Relaxed structures: InAs0.9375Sb0.0625/In0.625Ga0.375As on InAs0.9375Sb0.0625(110)

Each layer is strained to the substrate's lattice, and an alloy is one quasirandom cell.

Bulk In0.625Ga0.375As, strained in its (110) plane (In0.625Ga0.375As), relaxed in r2SCAN+rVV10:
{"group": "Pm", "cell": {"a": 8.229, "b": 8.646, "c": 12.228, "beta": 90.0}, "sites": [["As", "1a", 0.3746, 0, 0.127], ["As", "1a", 0.3867, 0, 0.6216], ["As", "1a", 0.8632, 0, 0.6353], ["As", "1a", 0.8752, 0, 0.1311], ["As", "1b", 0.3743, 0.5, 0.6129], ["As", "1b", 0.388, 0.5, 0.1169], ["As", "1b", 0.8635, 0.5, 0.121], ["As", "1b", 0.8743, 0.5, 0.6267], ["As", "2c", 0.1141, 0.2497, 0.865], ["As", "2c", 0.1239, 0.2632, 0.3837], ["As", "2c", 0.6269, 0.2498, 0.3929], ["As", "2c", 0.6351, 0.2623, 0.8744], ["Ga", "1a", 0.6298, 0, 0.5054], ["Ga", "1b", 0.1202, 0.5, 0.5021], ["Ga", "1b", 0.6288, 0.5, 0.5033], ["Ga", "1b", 0.63, 0.5, 0.9943], ["Ga", "2c", 0.8701, 0.2538, 0.7461], ["In", "1a", 0.1201, 0, 0.5016], ["In", "1a", 0.1209, 0, 0.9938], ["In", "1a", 0.6287, 0, 0.9946], ["In", "1b", 0.1219, 0.5, 0.9924], ["In", "2c", 0.379, 0.2541, 0.743], ["In", "2c", 0.3802, 0.2544, 0.2523], ["In", "2c", 0.8705, 0.2544, 0.2527]]}

A superlattice of the two layers (62 As, 12 Ga, 52 In and 2 Sb atoms), relaxed in r2SCAN:
128
Lattice="8.6465 0 0 0 12.228 0 0 0 33.7575" pbc="T T T"
As 6.484 10.583 0.95
In 0.007 6.152 1.021
In 4.316 6.154 1.031
As 2.162 10.583 0.989
In 4.321 12.139 1.042
As 2.167 4.626 1.075
As 6.479 4.628 1.115
In 0.002 12.141 1.075
In 6.487 9.06 3.098
As 0.019 1.514 3.196
As 4.305 1.515 3.165
In 6.486 3.033 3.226
In 2.161 3.069 3.195
As 0.023 7.595 3.221
As 4.301 7.603 3.227
In 2.16 9.152 3.214
Sb 6.486 10.682 5.348
In 0.089 0.068 5.393
In 4.236 0.067 5.37
As 6.484 4.548 5.392
As 2.163 4.55 5.385
In -0.001 6.074 5.382
In 4.324 6.077 5.387
As 2.162 10.684 5.374
As 0.02 7.591 7.55
In 2.164 9.149 7.535
As 0.014 1.535 7.576
As 4.31 1.53 7.56
In 6.483 3.036 7.554
In 2.164 3.057 7.563
As 4.304 7.588 7.564
In 6.484 9.069 7.608
As 2.163 4.567 9.708
As 6.485 4.567 9.707
In 0.012 6.072 9.703
In 4.312 6.075 9.727
As 2.163 10.672 9.697
As 6.484 10.672 9.696
In 0.004 12.197 9.707
In 4.32 12.199 9.699
As 4.31 1.525 11.844
In 2.162 3.052 11.848
As 0.019 7.603 11.846
In 6.485 9.078 11.787
As 0.013 1.521 11.85
In 6.485 3.032 11.857
As 4.305 7.601 11.883
In 2.163 9.156 11.861
In 0.088 0.06 14.042
In 4.236 0.055 14.029
As 2.164 4.575 14.008
As 6.483 4.573 14.001
In 0 6.092 14.015
As 2.165 10.666 14.036
In 4.325 6.095 14.067
Sb 6.482 10.663 14.063
As 4.304 1.545 16.199
As 0.018 1.592 16.189
In 2.183 3.108 16.199
In 6.462 3.072 16.168
As 0.024 7.588 16.197
In 2.18 9.126 16.198
As 4.303 7.519 16.321
In 6.471 9.036 16.316
In 0.002 0.005 18.297
As 2.272 4.652 18.329
As 6.377 4.65 18.292
In 0.008 6.067 18.348
Ga 4.318 6.076 18.34
As 2.159 10.693 18.321
In 4.322 12.218 18.341
As 6.489 10.693 18.363
As 8.643 1.593 20.408
In 6.446 3.106 20.446
As 4.326 7.508 20.386
In 2.2 9.109 20.437
As 4.326 1.469 20.547
In 2.2 3.094 20.463
As 8.645 7.621 20.487
In 6.447 9.114 20.469
As 2.161 4.835 22.476
As 6.485 4.836 22.47
Ga 0.001 6.212 22.5
Ga 4.322 6.189 22.491
Ga 4.323 12.176 22.52
In 8.645 12.176 22.485
As 2.268 10.705 22.555
As 6.377 10.709 22.576
As 4.322 1.504 24.435
As 0 7.79 24.432
As 0 1.622 24.514
In 2.198 3.114 24.48
In 6.448 3.114 24.477
As 4.323 7.687 24.516
Ga 2.193 9.147 24.495
Ga 6.452 9.146 24.504
In 0 6.152 26.542
Ga 4.322 6.156 26.528
As 2.158 10.604 26.501
As 6.488 10.605 26.502
As 2.274 4.711 26.571
As 6.371 4.71 26.571
In 0 12.182 26.55
In 4.323 12.162 26.565
As 0 1.589 28.638
As 4.322 7.511 28.61
In 2.2 3.115 28.689
In 6.446 3.115 28.693
As 0 7.616 28.74
In 2.196 9.104 28.677
In 6.449 9.1 28.668
As 4.322 1.461 28.751
As 2.161 4.817 30.737
As 6.485 4.819 30.743
Ga 0 6.198 30.746
Ga 4.322 6.179 30.699
Ga 4.323 12.189 30.739
In 8.644 12.187 30.72
As 2.262 10.728 30.775
As 6.383 10.729 30.752
As 4.326 7.756 32.646
As 4.327 1.492 32.675
In 2.18 3.068 32.725
In 6.465 3.084 32.745
As 8.644 7.793 32.663
Ga 2.185 9.162 32.705
Ga 6.461 9.17 32.677
As 8.642 1.574 32.784
